Relaxed structures from a DFT study of Mn at the Σ9 (114)[1-10] symmetric tilt grain boundary in bcc Mo

They can include metastable forms and reference structures, such as a clean host or a free molecule. Learned potentials proposed many of the starting structures, and made any amorphous part.

A periodic cell (MnMo143, net moment 1.8 μB), relaxed in r2SCAN with the first 20 atoms held:
144
Lattice="8.9117 0 0 0 9.4523 0 0 0 27.2938" pbc="T T T"
Mo 1.114 3.699 0.082
Mo 5.57 3.699 0.082
Mo 3.342 8.425 0.082
Mo 7.798 8.425 0.082
Mo 1.114 1.07 0.304
Mo 5.57 1.07 0.304
Mo 3.342 5.796 0.304
Mo 7.798 5.796 0.304
Mo 3.342 3.192 1.466
Mo 7.798 3.192 1.466
Mo 1.114 7.918 1.466
Mo 5.57 7.918 1.466
Mo 3.342 0.528 25.355
Mo 7.798 0.528 25.355
Mo 1.114 5.255 25.355
Mo 5.57 5.255 25.355
Mo 3.342 3.078 26.033
Mo 7.798 3.078 26.033
Mo 1.114 7.804 26.033
Mo 5.57 7.804 26.033
Mo 3.343 0.626 2.096
Mo 7.798 0.626 2.097
Mo 1.115 5.351 2.096
Mo 5.571 5.352 2.095
Mo 1.116 2.664 2.87
Mo 5.572 2.664 2.87
Mo 3.343 7.39 2.87
Mo 7.8 7.39 2.87
Mo 1.116 0.064 3.567
Mo 5.572 0.063 3.566
Mo 3.344 4.789 3.567
Mo 7.8 4.789 3.567
Mo 3.343 2.132 4.362
Mo 7.799 2.132 4.361
Mo 1.115 6.86 4.361
Mo 5.571 6.859 4.36
Mo 1.116 4.257 5.064
Mo 5.572 4.257 5.062
Mo 3.344 8.983 5.063
Mo 7.8 8.983 5.063
Mo 1.116 1.627 5.832
Mo 5.572 1.627 5.83
Mo 3.343 6.353 5.829
Mo 7.8 6.353 5.829
Mo 3.343 3.738 6.546
Mo 7.8 3.738 6.545
Mo 1.116 8.465 6.543
Mo 5.571 8.465 6.544
Mo 3.341 1.094 7.343
Mo 7.801 1.094 7.343
Mo 1.115 5.821 7.339
Mo 5.571 5.821 7.337
Mo 5.571 3.208 8.042
Mo 3.342 7.937 8.049
Mo 7.799 7.937 8.048
Mo 1.115 3.206 8.055
Mo 1.114 0.579 8.815
Mo 5.57 0.583 8.805
Mo 3.343 5.305 8.803
Mo 7.798 5.305 8.803
Mo 3.341 2.697 9.526
Mo 7.8 2.697 9.526
Mo 1.115 7.428 9.514
Mo 5.571 7.429 9.515
Mo 3.338 0.041 10.322
Mo 7.804 0.04 10.321
Mo 1.115 4.763 10.307
Mo 5.571 4.77 10.305
Mo 5.572 2.172 11.004
Mo 3.337 6.898 11.011
Mo 7.806 6.898 11.011
Mo 1.116 2.155 11.054
Mo 3.34 4.192 11.739
Mo 7.802 4.192 11.739
Mo 5.571 8.923 11.729
Mo 1.115 8.95 11.796
Mo 3.329 1.646 12.417
Mo 7.815 1.647 12.417
Mo 1.116 6.378 12.393
Mo 5.572 6.38 12.391
Mn 1.116 1.024 13.735
Mo 5.572 1.042 13.734
Mo 3.333 5.757 13.734
Mo 7.812 5.757 13.734
Mo 1.112 3.644 13.852
Mo 5.569 3.676 13.928
Mo 3.266 8.438 13.891
Mo 7.871 8.438 13.891
Mo 3.324 1.546 15.082
Mo 7.817 1.545 15.081
Mo 1.115 6.28 15.114
Mo 5.571 6.291 15.096
Mo 3.341 4.108 15.719
Mo 7.798 4.108 15.718
Mo 5.57 8.847 15.728
Mo 1.114 8.862 15.677
Mo 1.114 2.067 16.451
Mo 5.57 2.076 16.501
Mo 3.336 6.808 16.492
Mo 7.804 6.808 16.492
Mo 1.114 4.67 17.19
Mo 5.569 4.676 17.184
Mo 3.338 9.4 17.181
Mo 7.801 9.4 17.18
Mo 3.342 2.602 17.975
Mo 7.798 2.602 17.975
Mo 1.115 7.328 17.991
Mo 5.571 7.332 17.985
Mo 1.114 0.479 18.677
Mo 5.57 0.481 18.684
Mo 3.342 5.202 18.685
Mo 7.798 5.202 18.685
Mo 1.115 3.102 19.441
Mo 3.342 7.833 19.447
Mo 7.799 7.833 19.447
Mo 5.571 3.105 19.451
Mo 3.341 0.994 20.161
Mo 7.8 0.993 20.161
Mo 1.114 5.719 20.165
Mo 5.57 5.72 20.163
Mo 3.343 3.636 20.958
Mo 7.798 3.636 20.959
Mo 1.115 8.363 20.961
Mo 5.571 8.364 20.96
Mo 1.115 1.522 21.666
Mo 5.571 1.521 21.667
Mo 3.343 6.248 21.667
Mo 7.798 6.248 21.667
Mo 1.115 4.146 22.42
Mo 5.571 4.146 22.423
Mo 3.342 8.872 22.422
Mo 7.799 8.872 22.422
Mo 3.342 2.024 23.141
Mo 7.798 2.023 23.141
Mo 1.114 6.751 23.141
Mo 5.57 6.75 23.141
Mo 3.343 4.683 23.931
Mo 7.799 4.683 23.931
Mo 1.115 9.409 23.932
Mo 5.571 9.409 23.932
Mo 1.115 2.56 24.642
Mo 5.571 2.558 24.643
Mo 3.342 7.285 24.643
Mo 7.799 7.285 24.643

A periodic cell (MnMo143, net moment 2.4 μB), relaxed in r2SCAN with the first 20 atoms held:
144
Lattice="8.9117 0 0 0 9.4523 0 0 0 27.2938" pbc="T T T"
Mo 1.114 3.699 0.082
Mo 5.57 3.699 0.082
Mo 3.342 8.425 0.082
Mo 7.798 8.425 0.082
Mo 1.114 1.07 0.304
Mo 5.57 1.07 0.304
Mo 3.342 5.796 0.304
Mo 7.798 5.796 0.304
Mo 3.342 3.192 1.466
Mo 7.798 3.192 1.466
Mo 1.114 7.918 1.466
Mo 5.57 7.918 1.466
Mo 3.342 0.528 25.355
Mo 7.798 0.528 25.355
Mo 1.114 5.255 25.355
Mo 5.57 5.255 25.355
Mo 3.342 3.078 26.033
Mo 7.798 3.078 26.033
Mo 1.114 7.804 26.033
Mo 5.57 7.804 26.033
Mo 3.342 0.626 2.093
Mo 7.798 0.626 2.094
Mo 1.114 5.352 2.093
Mo 5.57 5.352 2.093
Mo 1.115 2.664 2.868
Mo 5.57 2.664 2.868
Mo 3.343 7.39 2.866
Mo 7.799 7.39 2.867
Mo 1.115 0.064 3.564
Mo 5.57 0.064 3.564
Mo 3.342 4.79 3.564
Mo 7.798 4.789 3.563
Mo 3.342 2.133 4.358
Mo 7.797 2.133 4.357
Mo 1.114 6.86 4.357
Mo 5.57 6.86 4.357
Mo 1.114 4.258 5.058
Mo 5.57 4.258 5.058
Mo 3.342 8.985 5.059
Mo 7.798 8.985 5.058
Mo 1.114 1.628 5.826
Mo 5.569 1.628 5.826
Mo 3.341 6.355 5.823
Mo 7.797 6.355 5.823
Mo 3.341 3.738 6.541
Mo 7.797 3.739 6.538
Mo 1.113 8.466 6.538
Mo 5.568 8.466 6.538
Mo 3.34 1.094 7.338
Mo 7.796 1.095 7.333
Mo 1.113 5.823 7.331
Mo 5.567 5.823 7.331
Mo 1.112 3.209 8.041
Mo 5.567 3.208 8.042
Mo 3.34 7.939 8.04
Mo 7.795 7.939 8.037
Mo 1.113 0.584 8.802
Mo 5.565 0.584 8.802
Mo 3.339 5.308 8.793
Mo 7.795 5.311 8.791
Mo 3.339 2.699 9.525
Mo 7.795 2.703 9.511
Mo 1.113 7.433 9.511
Mo 5.566 7.433 9.511
Mo 3.34 0.046 10.322
Mo 7.795 0.046 10.303
Mo 1.109 4.77 10.294
Mo 5.569 4.77 10.293
Mo 1.12 2.173 11.019
Mo 5.56 2.173 11.02
Mo 3.34 6.891 11.002
Mo 7.795 6.901 11.004
Mo 3.34 4.203 11.73
Mo 7.795 4.198 11.717
Mo 1.116 8.929 11.745
Mo 5.562 8.929 11.745
Mo 7.796 1.651 12.388
Mo 1.114 6.373 12.384
Mo 5.566 6.373 12.385
Mo 3.339 1.668 12.457
Mo 1.114 1.044 13.747
Mo 5.566 1.046 13.748
Mo 3.34 5.767 13.737
Mo 7.796 5.763 13.724
Mo 3.337 8.411 13.79
Mo 7.793 8.402 13.925
Mo 1.126 3.67 13.972
Mo 5.548 3.671 13.976
Mn 3.339 1.512 15.149
Mo 7.794 1.551 15.111
Mo 1.108 6.281 15.108
Mo 5.569 6.28 15.108
Mo 3.338 4.107 15.718
Mo 7.794 4.115 15.734
Mo 1.134 8.851 15.729
Mo 5.541 8.851 15.728
Mo 1.101 2.068 16.5
Mo 5.575 2.069 16.501
Mo 3.339 6.792 16.502
Mo 7.794 6.809 16.498
Mo 1.112 4.668 17.195
Mo 5.565 4.668 17.195
Mo 3.338 9.38 17.215
Mo 7.794 9.395 17.195
Mo 3.339 2.583 17.946
Mo 7.795 2.599 17.998
Mo 1.108 7.323 17.992
Mo 5.57 7.323 17.992
Mo 1.113 0.475 18.691
Mo 5.565 0.475 18.692
Mo 3.339 5.196 18.688
Mo 7.795 5.198 18.691
Mo 1.115 3.102 19.456
Mo 5.565 3.101 19.456
Mo 3.339 7.827 19.451
Mo 7.795 7.829 19.454
Mo 3.34 0.991 20.173
Mo 7.796 0.99 20.168
Mo 1.114 5.717 20.17
Mo 5.565 5.717 20.17
Mo 3.34 3.629 20.953
Mo 7.796 3.634 20.963
Mo 1.114 8.361 20.965
Mo 5.567 8.361 20.965
Mo 1.113 1.52 21.671
Mo 5.568 1.52 21.671
Mo 3.341 6.243 21.672
Mo 7.796 6.246 21.671
Mo 1.114 4.143 22.426
Mo 5.569 4.143 22.426
Mo 3.341 8.87 22.422
Mo 7.797 8.87 22.426
Mo 3.341 2.023 23.145
Mo 7.797 2.021 23.144
Mo 1.113 6.748 23.145
Mo 5.569 6.748 23.145
Mo 3.342 4.68 23.929
Mo 7.798 4.681 23.933
Mo 1.115 9.408 23.934
Mo 5.569 9.408 23.934
Mo 1.115 2.558 24.644
Mo 5.57 2.558 24.644
Mo 3.343 7.282 24.647
Mo 7.798 7.284 24.645

A periodic cell (MnMo143, net moment 2.2 μB), relaxed in r2SCAN with the first 20 atoms held:
144
Lattice="8.9117 0 0 0 9.4523 0 0 0 27.2938" pbc="T T T"
Mo 1.114 3.699 0.082
Mo 5.57 3.699 0.082
Mo 3.342 8.425 0.082
Mo 7.798 8.425 0.082
Mo 1.114 1.07 0.304
Mo 5.57 1.07 0.304
Mo 3.342 5.796 0.304
Mo 7.798 5.796 0.304
Mo 3.342 3.192 1.466
Mo 7.798 3.192 1.466
Mo 1.114 7.918 1.466
Mo 5.57 7.918 1.466
Mo 3.342 0.528 25.355
Mo 7.798 0.528 25.355
Mo 1.114 5.255 25.355
Mo 5.57 5.255 25.355
Mo 3.342 3.078 26.033
Mo 7.798 3.078 26.033
Mo 1.114 7.804 26.033
Mo 5.57 7.804 26.033
Mo 3.342 0.624 2.096
Mo 7.798 0.624 2.094
Mo 5.57 5.35 2.094
Mo 1.114 5.35 2.094
Mo 1.116 2.661 2.867
Mo 5.571 2.661 2.868
Mo 3.343 7.386 2.864
Mo 7.799 7.387 2.865
Mo 1.116 0.059 3.564
Mo 5.571 0.059 3.564
Mo 3.343 4.785 3.568
Mo 7.799 4.785 3.564
Mo 3.343 2.128 4.357
Mo 7.798 2.127 4.357
Mo 1.115 6.854 4.356
Mo 5.57 6.854 4.356
Mo 1.115 4.251 5.058
Mo 5.571 4.25 5.058
Mo 3.343 8.977 5.062
Mo 7.799 8.978 5.057
Mo 1.115 1.621 5.825
Mo 5.57 1.621 5.825
Mo 3.343 6.343 5.823
Mo 7.799 6.347 5.823
Mo 3.342 3.726 6.547
Mo 7.799 3.731 6.538
Mo 1.116 8.457 6.539
Mo 5.569 8.457 6.538
Mo 3.342 1.089 7.33
Mo 7.798 1.086 7.332
Mo 1.117 5.811 7.333
Mo 5.567 5.811 7.333
Mo 1.116 3.199 8.041
Mo 5.568 3.199 8.041
Mo 3.342 7.924 8.046
Mo 7.797 7.927 8.037
Mo 1.114 0.57 8.797
Mo 5.569 0.57 8.797
Mo 3.341 5.291 8.801
Mo 7.797 5.295 8.792
Mo 3.342 2.672 9.55
Mo 7.798 2.692 9.501
Mo 1.112 7.414 9.51
Mo 5.572 7.414 9.51
Mo 3.342 0.013 10.28
Mo 7.798 0.032 10.298
Mo 1.12 4.752 10.304
Mo 5.564 4.752 10.304
Mo 1.104 2.151 11.008
Mo 5.581 2.152 11.007
Mo 3.343 6.875 11.006
Mo 7.798 6.894 11.001
Mo 3.342 4.162 11.747
Mo 7.798 4.191 11.716
Mo 1.133 8.923 11.732
Mo 5.551 8.923 11.732
Mn 3.343 1.592 12.349
Mo 7.799 1.644 12.384
Mo 1.11 6.364 12.382
Mo 5.576 6.363 12.382
Mo 1.127 1.068 13.718
Mo 5.561 1.068 13.718
Mo 3.343 5.762 13.722
Mo 7.799 5.766 13.725
Mo 1.091 3.688 13.945
Mo 5.588 3.687 13.947
Mo 3.34 8.411 13.856
Mo 7.796 8.415 13.906
Mo 3.342 1.583 15.045
Mo 7.797 1.564 15.107
Mo 1.118 6.294 15.106
Mo 5.564 6.295 15.106
Mo 3.341 4.126 15.724
Mo 7.796 4.125 15.734
Mo 1.115 8.861 15.706
Mo 5.566 8.862 15.707
Mo 1.12 2.083 16.496
Mo 5.562 2.084 16.497
Mo 3.341 6.814 16.497
Mo 7.797 6.815 16.496
Mo 1.113 4.685 17.199
Mo 5.568 4.685 17.199
Mo 3.341 9.41 17.176
Mo 7.796 9.408 17.189
Mo 3.342 2.608 17.975
Mo 7.797 2.61 17.989
Mo 1.115 7.341 17.989
Mo 5.568 7.341 17.989
Mo 1.116 0.486 18.685
Mo 5.566 0.486 18.685
Mo 3.341 5.211 18.689
Mo 7.797 5.212 18.692
Mo 1.115 3.111 19.455
Mo 5.568 3.112 19.455
Mo 3.341 7.839 19.452
Mo 7.798 7.84 19.452
Mo 3.342 0.997 20.164
Mo 7.798 0.998 20.166
Mo 1.114 5.727 20.169
Mo 5.57 5.727 20.169
Mo 3.342 3.64 20.96
Mo 7.798 3.642 20.963
Mo 1.115 8.368 20.965
Mo 5.57 8.368 20.965
Mo 1.114 1.526 21.669
Mo 5.57 1.526 21.669
Mo 3.342 6.252 21.67
Mo 7.798 6.253 21.671
Mo 1.115 4.15 22.426
Mo 5.57 4.15 22.426
Mo 3.343 8.876 22.424
Mo 7.798 8.876 22.424
Mo 3.342 2.026 23.143
Mo 7.798 2.026 23.144
Mo 1.114 6.754 23.144
Mo 5.57 6.753 23.144
Mo 3.343 4.685 23.932
Mo 7.799 4.685 23.933
Mo 1.115 9.412 23.934
Mo 5.57 9.412 23.934
Mo 1.115 2.56 24.644
Mo 5.571 2.56 24.644
Mo 3.343 7.286 24.644
Mo 7.799 7.286 24.644

A periodic cell (MnMo143, net moment 2.8 μB), relaxed in r2SCAN with the first 20 atoms held:
144
Lattice="8.9117 0 0 0 9.4523 0 0 0 27.2938" pbc="T T T"
Mo 1.114 3.699 0.082
Mo 5.57 3.699 0.082
Mo 3.342 8.425 0.082
Mo 7.798 8.425 0.082
Mo 1.114 1.07 0.304
Mo 5.57 1.07 0.304
Mo 3.342 5.796 0.304
Mo 7.798 5.796 0.304
Mo 3.342 3.192 1.466
Mo 7.798 3.192 1.466
Mo 1.114 7.918 1.466
Mo 5.57 7.918 1.466
Mo 3.342 0.528 25.355
Mo 7.798 0.528 25.355
Mo 1.114 5.255 25.355
Mo 5.57 5.255 25.355
Mo 3.342 3.078 26.033
Mo 7.798 3.078 26.033
Mo 1.114 7.804 26.033
Mo 5.57 7.804 26.033
Mo 3.342 0.626 2.092
Mo 7.798 0.627 2.09
Mo 1.115 5.354 2.09
Mo 5.569 5.354 2.091
Mo 1.115 2.664 2.863
Mo 5.571 2.664 2.863
Mo 3.344 7.391 2.867
Mo 7.799 7.391 2.869
Mo 1.116 0.065 3.56
Mo 5.571 0.066 3.56
Mo 3.343 4.79 3.56
Mo 7.799 4.79 3.559
Mo 5.57 6.861 4.35
Mo 3.343 2.135 4.354
Mo 7.799 2.135 4.355
Mo 1.115 6.861 4.35
Mo 1.115 4.26 5.052
Mo 5.571 4.261 5.053
Mo 3.343 8.986 5.057
Mo 7.799 8.986 5.053
Mo 1.116 1.632 5.819
Mo 5.571 1.631 5.819
Mo 3.343 6.356 5.826
Mo 7.799 6.353 5.829
Mo 3.343 3.742 6.537
Mo 7.799 3.74 6.529
Mo 1.114 8.47 6.532
Mo 5.572 8.469 6.532
Mo 3.342 1.097 7.328
Mo 7.798 1.096 7.322
Mo 1.11 5.826 7.317
Mo 5.574 5.827 7.317
Mo 1.114 3.215 8.03
Mo 5.569 3.215 8.031
Mo 3.342 7.935 8.036
Mo 7.798 7.939 8.032
Mo 1.115 0.585 8.788
Mo 5.568 0.585 8.788
Mo 3.342 5.311 8.791
Mo 7.798 5.302 8.81
Mo 3.342 2.699 9.507
Mo 7.799 2.695 9.485
Mo 1.114 7.432 9.499
Mo 5.571 7.432 9.499
Mo 3.342 0.055 10.299
Mo 7.798 0.052 10.292
Mo 1.119 4.778 10.274
Mo 5.565 4.778 10.274
Mo 1.092 2.196 11.007
Mo 5.594 2.196 11.007
Mo 3.343 6.902 11.01
Mo 7.798 6.896 11
Mo 3.343 4.198 11.696
Mn 7.799 4.173 11.723
Mo 1.113 8.918 11.708
Mo 5.573 8.918 11.708
Mo 7.799 1.621 12.386
Mo 3.344 1.651 12.389
Mo 1.104 6.355 12.37
Mo 5.583 6.355 12.37
Mo 1.109 1.023 13.722
Mo 5.579 1.023 13.721
Mo 3.343 5.745 13.722
Mo 7.801 5.75 13.73
Mo 3.34 8.37 13.929
Mo 1.13 3.65 13.966
Mo 5.549 3.651 13.97
Mo 7.794 8.354 13.96
Mo 3.341 1.536 15.111
Mo 7.797 1.535 15.111
Mo 1.105 6.261 15.103
Mo 5.577 6.261 15.102
Mo 3.34 4.103 15.736
Mo 7.796 4.102 15.733
Mo 1.113 8.826 15.736
Mo 5.568 8.825 15.735
Mo 1.112 2.062 16.507
Mo 5.569 2.062 16.507
Mo 3.341 6.786 16.504
Mo 7.796 6.79 16.512
Mo 1.111 4.664 17.206
Mo 5.571 4.664 17.206
Mo 3.341 9.389 17.201
Mo 7.797 9.386 17.204
Mo 3.342 2.594 17.995
Mo 7.797 2.594 17.994
Mo 1.114 7.318 17.995
Mo 5.569 7.318 17.995
Mo 1.113 0.469 18.697
Mo 5.569 0.469 18.697
Mo 3.341 5.195 18.697
Mo 7.797 5.195 18.696
Mo 1.114 3.097 19.461
Mo 5.569 3.097 19.461
Mo 3.342 7.822 19.461
Mo 7.798 7.823 19.464
Mo 3.342 0.985 20.174
Mo 7.798 0.985 20.176
Mo 1.114 5.712 20.177
Mo 5.569 5.712 20.177
Mo 3.342 3.63 20.97
Mo 7.798 3.63 20.97
Mo 1.115 8.356 20.969
Mo 5.57 8.356 20.969
Mo 1.114 1.516 21.676
Mo 5.57 1.516 21.677
Mo 3.342 6.243 21.676
Mo 7.798 6.243 21.676
Mo 1.115 4.141 22.43
Mo 5.57 4.141 22.43
Mo 3.342 8.867 22.43
Mo 7.798 8.867 22.43
Mo 3.342 2.02 23.148
Mo 7.798 2.021 23.148
Mo 1.114 6.747 23.148
Mo 5.57 6.747 23.148
Mo 3.343 4.68 23.936
Mo 7.798 4.681 23.936
Mo 1.115 9.406 23.936
Mo 5.571 9.406 23.936
Mo 1.115 2.557 24.646
Mo 5.57 2.557 24.647
Mo 3.343 7.283 24.647
Mo 7.799 7.282 24.648

A periodic cell (MnMo143, net moment 2.8 μB), relaxed in r2SCAN with the first 20 atoms held:
144
Lattice="8.9117 0 0 0 9.4523 0 0 0 27.2938" pbc="T T T"
Mo 1.114 3.699 0.082
Mo 5.57 3.699 0.082
Mo 3.342 8.425 0.082
Mo 7.798 8.425 0.082
Mo 1.114 1.07 0.304
Mo 5.57 1.07 0.304
Mo 3.342 5.796 0.304
Mo 7.798 5.796 0.304
Mo 3.342 3.192 1.466
Mo 7.798 3.192 1.466
Mo 1.114 7.918 1.466
Mo 5.57 7.918 1.466
Mo 3.342 0.528 25.355
Mo 7.798 0.528 25.355
Mo 1.114 5.255 25.355
Mo 5.57 5.255 25.355
Mo 3.342 3.078 26.033
Mo 7.798 3.078 26.033
Mo 1.114 7.804 26.033
Mo 5.57 7.804 26.033
Mo 3.342 0.619 2.091
Mo 7.798 0.618 2.092
Mo 1.114 5.344 2.091
Mo 5.569 5.344 2.091
Mo 1.115 2.65 2.864
Mo 5.571 2.65 2.864
Mo 3.342 7.376 2.863
Mo 7.798 7.376 2.863
Mo 1.114 0.046 3.562
Mo 5.571 0.046 3.562
Mo 3.343 4.772 3.561
Mo 7.798 4.772 3.561
Mo 7.798 2.112 4.35
Mo 1.114 6.838 4.349
Mo 5.57 6.838 4.349
Mo 3.342 2.112 4.35
Mo 1.115 4.232 5.052
Mo 5.57 4.232 5.052
Mo 3.343 8.958 5.052
Mo 7.798 8.958 5.052
Mo 1.114 1.596 5.819
Mo 5.57 1.596 5.819
Mo 3.342 6.323 5.82
Mo 7.798 6.323 5.82
Mo 3.342 3.704 6.531
Mo 7.798 3.705 6.532
Mo 1.114 8.431 6.532
Mo 5.569 8.431 6.532
Mo 3.341 1.056 7.32
Mo 7.797 1.056 7.319
Mo 1.114 5.783 7.317
Mo 5.569 5.783 7.317
Mo 1.114 3.166 8.029
Mo 5.569 3.166 8.03
Mo 3.341 7.892 8.03
Mo 7.797 7.893 8.028
Mo 1.113 0.531 8.797
Mo 5.568 0.531 8.797
Mo 3.341 5.258 8.797
Mo 7.796 5.257 8.797
Mo 3.341 2.65 9.501
Mo 7.797 2.65 9.503
Mo 1.114 7.374 9.501
Mo 5.568 7.374 9.501
Mo 1.111 4.718 10.285
Mo 5.571 4.718 10.285
Mo 3.341 9.441 10.29
Mo 7.797 9.439 10.288
Mo 1.113 2.111 10.988
Mo 5.569 2.111 10.988
Mo 3.341 6.835 10.992
Mo 7.797 6.839 10.984
Mo 3.342 4.142 11.749
Mo 7.798 4.141 11.752
Mo 1.115 8.865 11.751
Mo 5.569 8.865 11.751
Mo 3.342 1.571 12.383
Mo 7.798 1.571 12.383
Mo 1.107 6.296 12.391
Mo 5.577 6.296 12.39
Mo 1.13 3.658 13.532
Mo 5.549 3.657 13.533
Mo 3.339 8.372 13.593
Mo 7.795 8.36 13.551
Mo 1.108 1.027 13.767
Mo 5.579 1.027 13.767
Mo 3.344 5.747 13.767
Mo 7.8 5.754 13.758
Mo 3.343 1.62 15.108
Mo 7.798 1.584 15.114
Mo 1.103 6.32 15.127
Mo 5.583 6.32 15.127
Mn 7.797 4.133 15.759
Mo 3.342 4.159 15.79
Mo 1.113 8.878 15.773
Mo 5.571 8.878 15.773
Mo 1.091 2.146 16.488
Mo 5.592 2.146 16.488
Mo 7.798 6.849 16.495
Mo 3.342 6.852 16.485
Mo 3.341 0 17.188
Mo 1.12 4.724 17.217
Mo 5.562 4.724 17.217
Mo 7.797 9.45 17.196
Mo 3.342 2.642 17.991
Mo 7.798 2.637 18.011
Mo 1.113 7.375 17.998
Mo 5.57 7.375 17.998
Mo 1.115 0.52 18.705
Mo 5.569 0.52 18.705
Mo 3.342 5.247 18.704
Mo 7.798 5.237 18.684
Mo 1.115 3.142 19.46
Mo 5.569 3.142 19.46
Mo 3.342 7.863 19.455
Mo 7.798 7.867 19.459
Mo 3.342 1.023 20.165
Mo 7.798 1.022 20.171
Mo 1.11 5.752 20.177
Mo 5.574 5.753 20.176
Mo 3.342 3.664 20.965
Mo 7.798 3.663 20.973
Mo 1.113 8.393 20.969
Mo 5.571 8.393 20.969
Mo 1.115 1.548 21.676
Mo 5.57 1.548 21.677
Mo 3.342 6.274 21.67
Mo 7.798 6.271 21.666
Mo 1.114 4.167 22.428
Mo 5.571 4.167 22.428
Mo 3.342 8.892 22.426
Mo 7.798 8.892 22.428
Mo 3.342 2.04 23.143
Mo 7.798 2.04 23.143
Mo 1.114 6.765 23.149
Mo 5.57 6.765 23.149
Mo 3.343 4.694 23.939
Mo 7.799 4.694 23.939
Mo 1.115 9.422 23.939
Mo 5.57 9.422 23.938
Mo 1.115 2.567 24.649
Mo 5.571 2.566 24.649
Mo 3.343 7.292 24.646
Mo 7.799 7.293 24.643

A periodic cell (MnMo143, net moment 2.5 μB), relaxed in r2SCAN with the first 20 atoms held:
144
Lattice="8.9117 0 0 0 9.4523 0 0 0 27.2938" pbc="T T T"
Mo 1.114 3.699 0.082
Mo 5.57 3.699 0.082
Mo 3.342 8.425 0.082
Mo 7.798 8.425 0.082
Mo 1.114 1.07 0.304
Mo 5.57 1.07 0.304
Mo 3.342 5.796 0.304
Mo 7.798 5.796 0.304
Mo 3.342 3.192 1.466
Mo 7.798 3.192 1.466
Mo 1.114 7.918 1.466
Mo 5.57 7.918 1.466
Mo 3.342 0.528 25.355
Mo 7.798 0.528 25.355
Mo 1.114 5.255 25.355
Mo 5.57 5.255 25.355
Mo 3.342 3.078 26.033
Mo 7.798 3.078 26.033
Mo 1.114 7.804 26.033
Mo 5.57 7.804 26.033
Mo 3.343 0.626 2.09
Mo 7.798 0.626 2.091
Mo 1.114 5.353 2.092
Mo 5.571 5.353 2.092
Mo 1.116 2.664 2.862
Mo 5.571 2.664 2.862
Mo 3.344 7.39 2.865
Mo 7.8 7.391 2.865
Mo 1.116 0.065 3.56
Mo 5.571 0.065 3.56
Mo 3.344 4.79 3.561
Mo 7.8 4.791 3.561
Mo 3.343 2.133 4.357
Mo 7.799 2.135 4.354
Mo 1.115 6.862 4.355
Mo 5.571 6.862 4.355
Mo 1.117 4.261 5.056
Mo 5.57 4.261 5.056
Mo 3.344 8.986 5.052
Mo 7.799 8.987 5.057
Mo 1.117 1.633 5.816
Mo 5.57 1.632 5.816
Mo 3.343 6.354 5.819
Mo 7.799 6.356 5.821
Mo 3.343 3.743 6.535
Mo 7.799 3.74 6.534
Mo 1.115 8.468 6.532
Mo 5.571 8.468 6.532
Mo 3.343 1.093 7.34
Mo 7.799 1.1 7.32
Mo 1.114 5.821 7.33
Mo 5.572 5.821 7.331
Mo 1.113 3.211 8.032
Mo 5.572 3.211 8.032
Mo 3.343 7.931 8.017
Mo 7.798 7.934 8.034
Mo 1.106 0.587 8.772
Mo 5.579 0.588 8.772
Mo 3.343 5.313 8.793
Mo 7.798 5.319 8.795
Mo 3.344 2.709 9.502
Mo 7.799 2.71 9.505
Mo 1.139 7.448 9.508
Mo 5.548 7.448 9.508
Mn 3.343 0.055 10.238
Mo 7.799 0.04 10.289
Mo 1.117 4.77 10.3
Mo 5.569 4.77 10.3
Mo 1.135 2.144 10.984
Mo 5.554 2.145 10.984
Mo 3.344 6.904 11.011
Mo 7.8 6.901 11.006
Mo 3.344 4.174 11.729
Mo 7.8 4.184 11.717
Mo 1.122 8.923 11.697
Mo 5.566 8.923 11.697
Mo 3.345 1.622 12.374
Mo 7.801 1.635 12.375
Mo 1.119 6.379 12.384
Mo 5.57 6.379 12.384
Mo 1.122 1.011 13.716
Mo 5.57 1.011 13.716
Mo 7.801 5.747 13.729
Mo 3.345 5.757 13.73
Mo 1.124 3.648 13.899
Mo 5.557 3.648 13.9
Mo 7.798 8.374 13.936
Mo 3.341 8.382 13.999
Mo 3.343 1.535 15.102
Mo 7.799 1.538 15.101
Mo 1.112 6.261 15.112
Mo 5.573 6.262 15.112
Mo 3.342 4.099 15.728
Mo 7.798 4.097 15.733
Mo 1.114 8.824 15.738
Mo 5.57 8.824 15.737
Mo 1.115 2.059 16.499
Mo 5.569 2.059 16.499
Mo 3.342 6.784 16.51
Mo 7.798 6.785 16.51
Mo 1.114 4.657 17.199
Mo 5.57 4.657 17.199
Mo 3.342 9.387 17.208
Mo 7.798 9.389 17.199
Mo 3.343 2.59 17.994
Mo 7.799 2.591 17.993
Mo 1.114 7.317 17.997
Mo 5.571 7.317 17.997
Mo 1.113 0.467 18.696
Mo 5.571 0.468 18.696
Mo 3.342 5.192 18.696
Mo 7.798 5.192 18.697
Mo 1.115 3.094 19.458
Mo 5.571 3.094 19.458
Mo 3.343 7.822 19.462
Mo 7.799 7.821 19.462
Mo 3.343 0.985 20.176
Mo 7.798 0.984 20.174
Mo 1.115 5.709 20.173
Mo 5.57 5.709 20.173
Mo 3.343 3.629 20.969
Mo 7.799 3.629 20.969
Mo 1.115 8.355 20.969
Mo 5.571 8.355 20.969
Mo 1.115 1.515 21.675
Mo 5.571 1.515 21.675
Mo 3.343 6.241 21.676
Mo 7.798 6.241 21.676
Mo 1.115 4.14 22.428
Mo 5.571 4.14 22.428
Mo 3.343 8.867 22.43
Mo 7.799 8.867 22.429
Mo 3.342 2.02 23.148
Mo 7.798 2.02 23.147
Mo 1.114 6.746 23.147
Mo 5.571 6.746 23.147
Mo 3.343 4.68 23.936
Mo 7.799 4.68 23.936
Mo 1.115 9.406 23.936
Mo 5.571 9.406 23.936
Mo 1.115 2.557 24.646
Mo 5.571 2.556 24.646
Mo 3.343 7.283 24.647
Mo 7.799 7.283 24.647
